Cubic Ra2LaPO6 from first principles

This crystal was built from Ra2LaBiO6 (R-3; itself a constructed crystal) by replacing Bi by P.

The geometry is from PBEsol (our DFT code, 540 eV cutoff) under symmetry constraints. Single-point runs followed with the hybrid HSE06 (our DFT code). Values from the machine-learned potential PET-MAD-S 1.6 follow a separate relaxation.

Computing times, on virtual CPUs of a shared AMD EPYC server
Method | k-points | One run
PBEsol (our DFT code) | 5×5×5 | 24 s on 1 CPU
r2SCAN (our DFT code) | 5×5×5 | 16 s on 1 CPU
B1WC (VASP) | 3×3×3 | not given
HSE06 (our DFT code) | 3×3×3 | 40 s on 1 CPU
HSE06+BSE (VASP) | 4×4×4 | not given
PET-MAD-S 1.6 | n/a | under 1 s on 1 CPU
One run is the wall time to compute the 10-atom cell from scratch, at fixed geometry with those k-points, plus any analysis of its bands, orbitals and charges, which differs between methods. The time of a method with +BSE in its name includes its semilocal bands and screening, but not the run whose gap it borrows.

Spin-orbit coupling is left out of the properties listed below, though the crystal holds Ra. The formation energy's elemental references include orthorhombic P.

The crystal is cubic (Fm-3m). Its primitive cell in JSON:
{"lattice_angstrom": [[2.9215, 1.6867, 4.7713], [-2.9215, 1.6867, 4.7713], [0.0, -3.3734, 4.7713]], "species": ["O", "O", "O", "O", "O", "O", "La", "P", "Ra", "Ra"], "fractional": [[0.2875, 0.7125, 0.7125], [0.7125, 0.2875, 0.2875], [0.7125, 0.2875, 0.7125], [0.2875, 0.7125, 0.2875], [0.7125, 0.7125, 0.2875], [0.2875, 0.2875, 0.7125], [0.0, 0.0, 0.0], [0.5, 0.5, 0.5], [0.25, 0.25, 0.25], [0.75, 0.75, 0.75]]}

Property | Method and value
Band gap (eV) | PBEsol gives 4.44, HSE06 gives 6.01
Formation energy (eV/atom) | PBEsol gives −2.757
Volume per atom (Å³) | PBEsol gives 14.11, PET-MAD-S 1.6 gives 14.39
Mean static permittivity | PBEsol gives 22.1
Bulk modulus (GPa) | PBEsol gives 148, PET-MAD-S 1.6 gives 144

In PBEsol the gap is nearly direct; the valence edge is mainly O p; the conduction edge is mainly La d.

At 0 K, PBEsol finds no imaginary vibration at the zone centre.